Relaxed structures: Pna21 ZnGeN2(010) on P31c Si3N4(10-10)

3 cells of ZnGeN2(010) on 2 of Si3N4(10-10), with [100] along [0001]; the film is strained by +3.2% and −0.4% in the plane and −0.9% along its normal. The learned potential PET-MAD placed the film on the substrate, for up to three pairs of terminations. DFT then relaxed up to 6 Å on each side of the interface, with the rest of the substrate held and the rest of the film rigid, and the same atoms of each slab alone.

The interface (36 Ge, 168 N, 72 Si and 36 Zn atoms), relaxed in r2SCAN+rVV10:
312
Lattice="5.6136 0 0 0 15.4883 0 0 0 51.84" pbc="T T F"
N 0.843 6.242 6.507
N 0.843 13.987 6.507
N 1.518 1.291 6.691
N 1.518 9.035 6.691
N 2.784 3.973 7.088
N 2.784 11.717 7.088
Si 0.678 0.008 7.198
Si 0.678 7.752 7.198
Si 1.839 5.329 7.39
Si 1.839 13.073 7.39
Si 1.753 2.566 7.7
Si 1.753 10.31 7.7
Si 4.159 3.574 8.358
Si 4.159 11.318 8.358
N 0.137 2.799 8.595
N 0.137 10.543 8.595
N 5.445 0 8.741
N 5.445 7.744 8.741
N 3.015 2.407 8.897
N 3.015 10.151 8.897
N 1.544 5.553 9.064
N 1.544 13.297 9.064
N 4.273 5.07 9.262
N 4.273 12.814 9.262
Si 5.596 6.179 9.518
Si 5.596 13.924 9.518
Si 5.58 1.431 9.786
Si 5.58 9.175 9.786
Si 2.796 5.232 10.181
Si 2.796 12.976 10.181
Si 2.785 2.238 10.547
Si 2.785 9.982 10.547
N 1.443 1.181 10.759
N 1.443 8.926 10.759
N 4.348 1.651 11.047
N 4.348 9.395 11.047
N 2.494 3.848 11.151
N 0.181 6.541 11.205
N 2.494 11.592 11.151
N 0.181 14.285 11.205
N 2.994 6.516 11.3
N 2.994 14.26 11.3
Si 1.587 7.454 11.662
Si 1.587 15.198 11.662
Si 4.447 6.429 12.247
Si 4.447 14.173 12.247
Si 4.447 1.629 12.79
Si 2.806 4.094 12.819
Si 4.447 9.373 12.79
Si 2.806 11.838 12.819
N 4.337 4.9 13.063
N 4.337 12.644 13.063
N 3.025 2.452 13.348
N 3.025 10.196 13.348
N 1.644 0 13.369
N 4.45 0 13.369
N 0.218 2.452 13.39
N 1.644 7.744 13.369
N 4.45 7.744 13.369
N 0.218 10.196 13.39
N 1.53 4.9 13.674
N 1.53 12.644 13.674
Si 1.64 1.629 13.947
Si 5.612 4.094 13.918
Si 1.64 9.373 13.947
Si 5.612 11.838 13.918
Si 1.64 6.429 14.49
Si 1.64 14.173 14.49
Si 4.447 7.431 15.068
Si 4.447 15.175 15.068
N 0.218 6.5 15.482
N 3.025 6.536 15.502
N 0.218 14.244 15.482
N 3.025 14.281 15.502
N 5.298 3.872 15.604
N 5.298 11.616 15.604
N 1.53 1.687 15.68
N 1.53 9.431 15.68
N 4.337 1.158 15.985
N 4.337 8.902 15.985
Si 5.612 2.301 16.255
Si 5.612 10.045 16.255
Si 5.612 5.221 16.639
Si 5.612 12.966 16.639
Si 2.806 1.349 16.805
Si 2.806 9.093 16.805
Si 2.806 6.173 17.189
Si 2.806 13.917 17.189
N 1.53 5.03 17.459
N 1.53 12.774 17.459
N 2.491 0 17.84
N 4.337 5.559 17.764
N 2.491 7.744 17.84
N 4.337 13.303 17.764
N 0.218 2.664 17.941
N 0.218 10.409 17.941
N 3.025 2.628 17.962
N 3.025 10.372 17.962
Si 1.64 3.558 18.376
Si 1.64 11.303 18.376
Si 4.447 2.557 18.954
Si 4.447 10.301 18.954
Si 2.806 0.222 19.526
Si 4.447 5.501 19.497
Si 2.806 7.966 19.526
Si 4.447 13.245 19.497
N 4.337 1.028 19.77
N 4.337 8.772 19.77
N 1.644 3.872 20.075
N 4.45 3.872 20.075
N 0.218 6.324 20.096
N 3.025 6.324 20.054
N 1.644 11.616 20.075
N 4.45 11.616 20.075
N 0.218 14.068 20.096
N 3.025 14.068 20.054
N 1.53 1.028 20.38
N 1.53 8.772 20.38
Si 5.612 0.222 20.625
Si 5.612 7.966 20.625
Si 1.64 5.501 20.653
Si 1.64 13.245 20.653
Si 1.642 2.564 21.191
Si 1.654 10.301 21.205
Si 4.449 3.604 21.781
Si 4.473 11.269 21.768
N 0.212 2.643 22.176
N 3.036 2.684 22.195
N 0.233 10.356 22.172
N 2.999 10.469 22.279
N 1.497 13.261 22.342
N 5.354 15.479 22.304
N 1.482 5.499 22.417
N 5.326 7.765 22.35
N 4.3 5.057 22.721
N 4.403 12.738 22.667
Si 5.59 6.185 23.032
Si 0.028 13.922 22.964
Si 0.018 1.356 23.308
Si 2.815 12.88 23.345
Si 0.002 9.143 23.386
Si 2.765 5.247 23.578
Si 2.875 2.327 23.864
Si 2.766 10.138 24.026
N 1.545 1.261 24.156
N 3.105 14.275 24.228
N 1.47 9.002 24.306
N 4.338 1.521 24.399
N 2.879 6.677 24.541
N 4.397 9.676 24.513
N 2.366 11.756 24.547
N 2.647 3.825 24.661
N 0.31 14.437 24.714
N 0.095 6.534 24.753
Si 1.91 15.267 24.875
Si 1.508 7.502 25.233
Si 4.327 14.261 25.415
Si 4.181 6.582 25.657
Si 4.422 1.247 26.148
N 3.163 0.058 26.243
Si 2.773 12.031 26.213
Si 3.161 3.834 26.346
Si 4.416 9.636 26.272
N 4.327 12.849 26.314
N 4.566 2.84 26.594
N 4.401 7.981 26.649
N 3.015 10.447 26.626
N 3.646 5.373 26.717
N 1.579 7.76 26.992
N 1.747 12.936 27.371
N 0.018 0.619 27.511
N 2.065 3.067 27.532
N 5.528 10.476 27.63
Ge 5.594 12.405 27.572
Zn 1.947 15.043 27.734
Ge 0.326 2.675 27.777
Zn 1.826 9.585 27.763
Zn 2.2 5.718 27.905
Ge 0.009 7.353 27.851
N 0.308 5.633 28.192
N 4.883 13.276 29.096
Ge 4.849 15.195 29.116
Zn 3.055 2.389 29.18
Zn 2.895 12.527 29.2
N 3.043 0.248 29.315
Ge 4.799 9.996 29.348
N 5.021 3.026 29.353
N 5.021 8.178 29.405
N 2.989 10.487 29.444
Ge 4.974 4.877 29.505
N 3.214 5.48 29.676
Zn 3.248 7.424 29.703
N 0.257 0.204 30.653
N 0.233 10.625 30.779
Ge 2.078 15.18 30.832
Zn 0.139 12.67 30.864
N 2.12 13.309 30.948
Zn 0.223 2.248 30.964
N 2.166 2.965 30.992
Ge 2.111 4.831 31.015
N 0.343 5.387 31.022
Zn 0.257 7.392 31.028
Ge 2.024 10.039 30.95
N 2.113 8.178 31.094
N 2.865 0.385 32.38
N 2.859 10.756 32.441
Zn 4.826 15.189 32.449
Ge 2.936 2.253 32.514
N 2.922 5.562 32.52
Zn 4.799 10.038 32.494
Ge 2.917 12.619 32.502
N 4.728 2.819 32.613
Zn 4.822 4.837 32.565
Ge 2.947 7.416 32.586
N 4.728 7.982 32.613
N 4.728 13.144 32.613
N 1.92 2.82 34.013
N 1.92 7.983 34.013
N 1.92 13.146 34.013
Ge 0.12 2.271 34.101
Zn 2.012 4.862 34.121
Ge 0.12 7.434 34.101
Zn 2.012 10.025 34.121
Ge 0.12 12.597 34.101
Zn 2.012 15.187 34.121
N 0.074 0.406 34.2
N 0.074 5.568 34.2
N 0.074 10.731 34.2
N 4.918 2.986 35.608
N 4.918 8.149 35.608
N 4.918 13.312 35.608
Zn 2.98 2.273 35.689
Ge 4.875 4.849 35.707
Zn 2.98 7.436 35.689
Ge 4.875 10.012 35.707
Zn 2.98 12.598 35.689
Ge 4.875 15.175 35.707
N 3.077 0.235 35.797
N 3.077 5.398 35.797
N 3.077 10.561 35.797
N 0.27 0.235 37.194
N 0.27 5.398 37.194
N 0.27 10.56 37.194
Zn 0.174 2.273 37.3
Ge 2.068 4.849 37.284
Zn 0.174 7.436 37.3
Ge 2.068 10.012 37.284
Zn 0.174 12.599 37.3
Ge 2.068 15.175 37.284
N 2.111 2.985 37.379
N 2.111 8.148 37.379
N 2.111 13.311 37.379
N 2.881 0.405 38.791
N 2.881 5.568 38.791
N 2.881 10.73 38.791
Ge 2.927 2.272 38.888
Zn 4.819 4.861 38.869
Ge 2.927 7.434 38.888
Zn 4.819 10.024 38.869
Ge 2.927 12.597 38.888
Zn 4.819 15.187 38.869
N 4.728 2.819 38.974
N 4.728 7.982 38.974
N 4.728 13.144 38.974
N 1.92 2.82 40.375
N 1.92 7.983 40.375
N 1.92 13.146 40.375
Ge 0.12 2.271 40.462
Zn 2.012 4.862 40.482
Ge 0.12 7.434 40.462
Zn 2.012 10.025 40.482
Ge 0.12 12.597 40.462
Zn 2.012 15.187 40.482
N 0.074 0.406 40.561
N 0.074 5.568 40.561
N 0.074 10.731 40.561
Zn 2.987 2.272 42.002
N 4.926 2.98 41.977
Zn 2.987 7.435 42.002
N 4.926 8.143 41.977
Zn 2.987 12.598 42.002
N 4.926 13.305 41.977
N 3.074 0.23 42.146
Ge 4.878 4.844 42.057
N 3.074 5.393 42.146
Ge 4.878 10.007 42.057
N 3.074 10.555 42.146
Ge 4.878 15.169 42.057
N 0.274 0.233 43.559
N 0.274 5.396 43.559
N 0.274 10.559 43.559
Zn 0.213 2.261 43.732
Ge 2.062 4.864 43.657
Zn 0.213 7.424 43.732
Ge 2.062 10.027 43.657
Zn 0.213 12.587 43.732
Ge 2.062 15.19 43.657
N 2.088 3.001 43.76
N 2.088 8.164 43.76
N 2.088 13.326 43.76
Ge 3.234 2.183 44.931
Ge 3.234 7.346 44.931
Ge 3.234 12.508 44.931
N 2.936 0.433 45.105
Zn 4.702 4.719 45.069
N 2.936 5.596 45.105
Zn 4.702 9.882 45.069
N 2.936 10.759 45.105
Zn 4.702 15.044 45.069
N 4.795 2.847 45.362
N 4.795 8.01 45.362
N 4.795 13.172 45.362

The strained slab of Pna21 ZnGeN2(010) alone (36 Ge, 72 N and 36 Zn atoms), relaxed in r2SCAN+rVV10:
144
Lattice="5.6136 0 0 0 15.4883 0 0 0 32" pbc="T T F"
N 1.998 2.85 7.132
N 1.998 8.013 7.132
N 1.998 13.176 7.132
N 0.134 0.444 7.401
Zn 1.912 4.731 7.425
N 0.134 5.607 7.4
Zn 1.911 9.894 7.425
N 0.134 10.77 7.401
Zn 1.911 15.057 7.425
Ge 0.427 2.196 7.551
Ge 0.427 7.358 7.551
Ge 0.427 12.521 7.551
N 4.901 3.011 8.745
N 4.901 8.173 8.745
N 4.901 13.336 8.745
Zn 3.022 2.276 8.763
Ge 4.873 4.876 8.843
Zn 3.022 7.439 8.763
Ge 4.873 10.038 8.843
Zn 3.022 12.602 8.763
Ge 4.873 15.201 8.843
N 3.084 0.253 8.945
N 3.084 5.416 8.945
N 3.084 10.579 8.945
N 0.268 0.243 10.358
Ge 2.07 4.856 10.439
N 0.268 5.406 10.358
Ge 2.07 10.019 10.439
N 0.268 10.568 10.359
Ge 2.07 15.182 10.439
Zn 0.18 2.285 10.482
N 2.118 2.993 10.519
Zn 0.18 7.448 10.482
N 2.118 8.155 10.519
Zn 0.18 12.61 10.482
N 2.118 13.318 10.52
N 2.886 0.416 11.941
N 2.886 5.579 11.941
N 2.886 10.742 11.941
Ge 2.924 2.28 12.027
Zn 4.818 4.869 12.018
Ge 2.924 7.443 12.027
Zn 4.818 10.032 12.018
Ge 2.924 12.606 12.027
Zn 4.818 15.195 12.018
N 4.725 2.829 12.117
N 4.725 7.992 12.117
N 4.725 13.155 12.117
N 1.917 2.83 13.518
N 1.917 7.993 13.518
N 1.917 13.156 13.518
Ge 0.116 2.282 13.605
Zn 2.009 4.872 13.626
Ge 0.116 7.445 13.605
Zn 2.009 10.035 13.626
Ge 0.116 12.607 13.605
Zn 2.009 15.198 13.626
N 0.071 0.416 13.704
N 0.071 5.579 13.704
N 0.071 10.741 13.704
N 4.915 2.996 15.113
N 4.915 8.159 15.113
N 4.915 13.322 15.113
Zn 2.977 2.283 15.194
Ge 4.872 4.86 15.211
Zn 2.977 7.446 15.194
Ge 4.872 10.022 15.211
Zn 2.977 12.609 15.194
Ge 4.872 15.185 15.211
N 3.073 0.246 15.301
N 3.073 5.408 15.301
N 3.073 10.571 15.301
N 0.267 0.245 16.699
N 0.267 5.408 16.699
N 0.267 10.571 16.699
Zn 0.171 2.284 16.805
Ge 2.064 4.86 16.788
Zn 0.171 7.447 16.805
Ge 2.064 10.022 16.788
Zn 0.171 12.609 16.805
Ge 2.064 15.185 16.788
N 2.108 2.996 16.884
N 2.108 8.159 16.884
N 2.108 13.321 16.884
N 2.878 0.415 18.296
N 2.878 5.578 18.296
N 2.878 10.741 18.296
Ge 2.924 2.282 18.392
Zn 4.816 4.871 18.374
Ge 2.924 7.445 18.392
Zn 4.816 10.034 18.374
Ge 2.924 12.608 18.392
Zn 4.816 15.197 18.374
N 4.725 2.829 18.479
N 4.725 7.992 18.479
N 4.725 13.155 18.479
N 1.917 2.83 19.88
N 1.917 7.993 19.88
N 1.917 13.156 19.88
Ge 0.116 2.282 19.967
Zn 2.009 4.872 19.987
Ge 0.116 7.445 19.967
Zn 2.009 10.035 19.987
Ge 0.116 12.607 19.967
Zn 2.009 15.198 19.987
N 0.071 0.416 20.066
N 0.071 5.579 20.066
N 0.071 10.741 20.066
Zn 2.984 2.282 21.507
N 4.922 2.99 21.481
Zn 2.984 7.445 21.507
N 4.922 8.153 21.481
Zn 2.984 12.608 21.507
N 4.922 13.316 21.481
Ge 4.875 4.854 21.562
Ge 4.875 10.017 21.562
Ge 4.875 15.18 21.562
N 3.07 0.24 21.651
N 3.07 5.403 21.651
N 3.07 10.566 21.651
N 0.27 0.243 23.064
N 0.27 5.406 23.064
N 0.27 10.569 23.064
Zn 0.21 2.271 23.236
Ge 2.059 4.874 23.161
Zn 0.21 7.434 23.236
Ge 2.059 10.037 23.161
Zn 0.21 12.597 23.236
Ge 2.059 15.2 23.161
N 2.085 3.011 23.265
N 2.085 8.174 23.265
N 2.085 13.337 23.265
Ge 3.231 2.193 24.436
Ge 3.231 7.356 24.436
Ge 3.231 12.519 24.436
N 2.932 0.444 24.61
Zn 4.699 4.729 24.573
N 2.932 5.606 24.61
Zn 4.699 9.892 24.573
N 2.932 10.769 24.61
Zn 4.699 15.055 24.573
N 4.791 2.857 24.867
N 4.791 8.02 24.867
N 4.791 13.183 24.867

The interface (36 Ge, 168 N, 72 Si and 36 Zn atoms), relaxed in r2SCAN+rVV10:
312
Lattice="5.6136 0 0 0 15.4883 0 0 0 51.2" pbc="T T F"
Si 5.57 0.753 6.528
Si 5.57 8.497 6.528
N 1.598 1.053 6.67
N 1.598 8.797 6.67
N 2.188 3.832 6.805
N 2.188 11.576 6.805
N 4.275 1.631 7
N 0.08 6.882 7.019
N 4.275 9.376 7
N 0.08 14.626 7.019
Si 2.639 2.337 7.152
Si 2.639 10.081 7.152
N 2.951 6.314 7.376
N 2.951 14.058 7.376
Si 1.681 7.311 7.63
Si 1.681 15.055 7.63
Si 2.659 4.718 8.12
Si 4.455 6.425 8.139
Si 2.659 12.462 8.12
Si 4.455 14.169 8.139
Si 4.406 1.581 8.818
N 4.346 4.861 8.815
Si 4.406 9.325 8.818
N 4.346 12.605 8.815
N 2.893 2.305 8.969
N 2.893 10.049 8.969
N 0.167 2.429 9.307
N 1.585 7.73 9.3
N 4.462 7.704 9.313
N 0.167 10.174 9.307
N 4.462 15.448 9.313
N 1.585 15.474 9.3
N 1.467 4.974 9.433
N 1.467 12.718 9.433
Si 5.582 4.106 9.745
Si 5.582 11.85 9.745
Si 1.6 1.611 9.831
Si 1.6 9.356 9.831
Si 1.617 6.413 10.383
Si 1.617 14.157 10.383
Si 4.442 7.4 10.986
Si 4.442 15.145 10.986
N 0.223 6.506 11.405
N 3.018 6.502 11.382
N 0.223 14.25 11.405
N 3.018 14.246 11.382
N 5.298 3.872 11.477
N 5.298 11.616 11.477
N 1.53 1.687 11.552
N 1.53 9.431 11.552
N 4.337 1.158 11.857
N 4.337 8.902 11.857
Si 5.612 2.301 12.128
Si 5.612 10.045 12.128
Si 5.612 5.221 12.512
Si 5.612 12.966 12.512
Si 2.806 1.349 12.678
Si 2.806 9.093 12.678
Si 2.806 6.173 13.061
Si 2.806 13.917 13.061
N 1.53 5.03 13.332
N 1.53 12.774 13.332
N 4.337 5.559 13.637
N 4.337 13.303 13.637
N 2.491 0 13.712
N 2.491 7.744 13.712
N 3.025 2.628 13.835
N 0.218 2.664 13.814
N 0.218 10.409 13.814
N 3.025 10.372 13.835
Si 1.64 3.558 14.248
Si 1.64 11.303 14.248
Si 4.447 2.557 14.827
Si 4.447 10.301 14.827
Si 2.806 0.222 15.398
Si 4.447 5.501 15.37
Si 2.806 7.966 15.398
Si 4.447 13.245 15.37
N 4.337 1.028 15.643
N 4.337 8.772 15.643
N 1.644 3.872 15.948
N 4.45 3.872 15.948
N 3.025 6.324 15.927
N 1.644 11.616 15.948
N 4.45 11.616 15.948
N 3.025 14.068 15.927
N 0.218 6.324 15.969
N 0.218 14.068 15.969
N 1.53 1.028 16.253
N 1.53 8.772 16.253
Si 5.612 0.222 16.497
Si 1.64 5.501 16.526
Si 5.612 7.966 16.497
Si 1.64 13.245 16.526
Si 1.64 2.557 17.069
Si 1.64 10.301 17.069
Si 4.447 3.558 17.648
Si 4.447 11.303 17.648
N 0.218 2.628 18.061
N 3.025 2.664 18.082
N 0.218 10.372 18.061
N 3.025 10.409 18.082
N 5.298 0 18.183
N 5.298 7.744 18.183
N 1.53 5.559 18.259
N 1.53 13.303 18.259
N 4.337 5.03 18.564
N 4.337 12.774 18.564
Si 5.612 6.173 18.834
Si 5.612 13.917 18.834
Si 5.612 1.349 19.219
Si 5.612 9.093 19.219
Si 2.806 5.221 19.384
Si 2.806 12.966 19.384
Si 2.806 2.301 19.768
Si 2.806 10.045 19.768
N 1.53 1.158 20.039
N 1.53 8.902 20.039
N 4.343 1.697 20.331
N 2.463 3.879 20.406
N 4.358 9.456 20.371
N 0.222 6.526 20.508
N 3.018 6.521 20.508
N 2.513 11.625 20.454
N 3.045 14.236 20.535
N 0.21 14.257 20.522
Si 1.634 7.437 20.948
Si 1.642 15.129 20.928
Si 4.436 6.493 21.493
Si 4.45 14.131 21.567
Si 4.371 1.595 22.041
Si 2.752 4.144 22.085
Si 4.501 9.445 22.136
Si 2.837 11.836 22.171
N 4.268 4.977 22.329
N 2.97 2.47 22.53
N 4.355 12.654 22.471
N 1.644 7.739 22.627
N 4.53 7.768 22.636
N 1.615 15.459 22.606
N 4.384 15.481 22.65
N 3.028 10.189 22.665
N 0.084 2.452 22.782
N 0.195 10.29 22.882
Si 1.605 1.608 23.017
N 1.468 4.901 22.98
N 1.651 12.654 23.13
Si 1.63 9.378 23.228
Si 5.482 4.256 23.302
Si 0.028 12.073 23.594
Si 1.664 6.423 23.794
Si 1.571 14.22 23.87
Si 4.572 7.312 24.308
Si 4.454 15.055 24.354
N 0.062 13.961 24.563
N 1.482 1.73 24.722
Si 5.482 2.357 24.728
N 3.054 6.636 24.725
N 4.958 3.89 24.858
N 0.359 6.578 24.921
N 1.577 9.193 24.968
N 2.812 14.802 25.042
N 4.447 1.121 25.196
N 5.412 11.443 25.225
N 4.326 8.687 25.359
Si 2.78 1.075 25.581
Si 0.015 9.764 25.555
Si 2.728 8.074 25.665
Ge 0.669 6.564 26.918
Ge 0.456 11.918 26.945
Zn 2.482 14.038 26.997
N 2.489 1.858 27.105
Zn 2.524 3.912 27.144
N 2.264 12.113 27.064
N 2.205 7.577 27.183
N 0.346 10.022 27.244
N 0.814 4.8 27.301
Zn 2.372 10.037 27.283
N 0.674 15.026 27.354
Ge 0.825 1.26 27.551
N 5.27 7.281 28.391
Zn 3.359 6.671 28.531
N 5.256 12.52 28.519
N 5.385 2.231 28.61
Ge 5.412 4.13 28.642
N 3.588 4.596 28.707
Ge 5.249 9.133 28.655
Zn 3.384 11.879 28.723
Ge 5.288 14.336 28.725
N 3.496 14.876 28.74
Zn 3.555 1.395 28.756
N 3.528 9.805 28.862
N 0.673 9.698 30.128
Ge 2.541 4.061 30.222
N 0.736 4.585 30.199
Zn 0.582 6.636 30.182
Zn 0.571 11.746 30.201
N 0.675 14.914 30.221
N 2.564 2.182 30.332
N 2.529 7.309 30.325
Ge 2.473 9.168 30.252
Ge 2.471 14.356 30.252
Zn 0.64 1.461 30.363
N 2.482 12.505 30.39
N 3.332 4.748 31.743
N 3.302 15.084 31.745
Zn 5.259 4.051 31.825
Ge 3.345 6.615 31.836
Zn 5.228 9.202 31.822
N 3.286 9.902 31.76
Ge 3.35 1.452 31.853
N 5.143 1.998 31.925
N 5.143 7.161 31.925
Ge 3.34 11.764 31.854
N 5.143 12.324 31.925
Zn 5.223 14.347 31.853
N 2.336 1.999 33.325
N 2.336 7.162 33.325
N 2.336 12.325 33.325
Ge 0.535 1.45 33.413
Zn 2.428 4.041 33.433
Ge 0.535 6.613 33.413
Zn 2.428 9.204 33.433
Ge 0.535 11.776 33.413
Zn 2.428 14.367 33.433
N 0.489 4.747 33.512
N 0.489 9.91 33.512
N 0.489 15.073 33.512
N 5.334 2.165 34.92
N 5.334 7.328 34.92
N 5.334 12.491 34.92
Zn 3.396 1.452 35.001
Ge 5.29 4.028 35.019
Zn 3.396 6.615 35.001
Ge 5.29 9.191 35.019
Zn 3.396 11.778 35.001
Ge 5.29 14.354 35.019
N 3.492 4.577 35.109
N 3.492 9.74 35.109
N 3.492 14.903 35.109
N 0.685 4.577 36.506
N 0.685 9.739 36.506
N 0.685 14.902 36.506
Zn 0.59 1.452 36.612
Ge 2.483 4.028 36.596
Zn 0.59 6.615 36.612
Ge 2.483 9.191 36.596
Zn 0.59 11.778 36.612
Ge 2.483 14.354 36.596
N 2.527 2.164 36.691
N 2.527 7.327 36.691
N 2.527 12.49 36.691
N 3.296 4.747 38.103
N 3.296 9.909 38.103
N 3.296 15.072 38.103
Ge 3.342 1.451 38.2
Zn 5.234 4.04 38.181
Ge 3.342 6.613 38.2
Zn 5.234 9.203 38.181
Ge 3.342 11.776 38.2
Zn 5.234 14.366 38.181
N 5.143 1.998 38.286
N 5.143 7.161 38.286
N 5.143 12.324 38.286
N 2.336 1.999 39.687
N 2.336 7.162 39.687
N 2.336 12.325 39.687
Ge 0.535 1.45 39.774
Zn 2.428 4.041 39.794
Ge 0.535 6.613 39.774
Zn 2.428 9.204 39.794
Ge 0.535 11.776 39.774
Zn 2.428 14.367 39.794
N 0.489 4.747 39.873
N 0.489 9.91 39.873
N 0.489 15.073 39.873
Zn 3.402 1.451 41.314
N 5.341 2.159 41.289
Zn 3.402 6.614 41.314
N 5.341 7.322 41.289
Zn 3.402 11.777 41.314
N 5.341 12.485 41.289
Ge 5.293 4.023 41.37
Ge 5.293 9.186 41.37
Ge 5.293 14.348 41.37
N 3.489 4.572 41.458
N 3.489 9.734 41.458
N 3.489 14.897 41.458
N 0.689 4.575 42.872
N 0.689 9.738 42.872
N 0.689 14.901 42.872
Zn 0.628 1.44 43.044
Ge 2.477 4.043 42.969
Zn 0.628 6.603 43.044
Ge 2.477 9.206 42.969
Zn 0.628 11.766 43.044
Ge 2.477 14.369 42.969
N 2.503 2.18 43.072
N 2.503 7.343 43.072
N 2.503 12.505 43.072
Ge 3.649 1.362 44.243
Ge 3.649 6.525 44.243
Ge 3.649 11.687 44.243
Zn 5.118 3.898 44.381
N 3.351 4.775 44.417
Zn 5.118 9.061 44.381
N 3.351 9.938 44.417
Zn 5.118 14.223 44.381
N 3.351 15.101 44.417
N 5.21 2.026 44.674
N 5.21 7.189 44.674
N 5.21 12.351 44.674
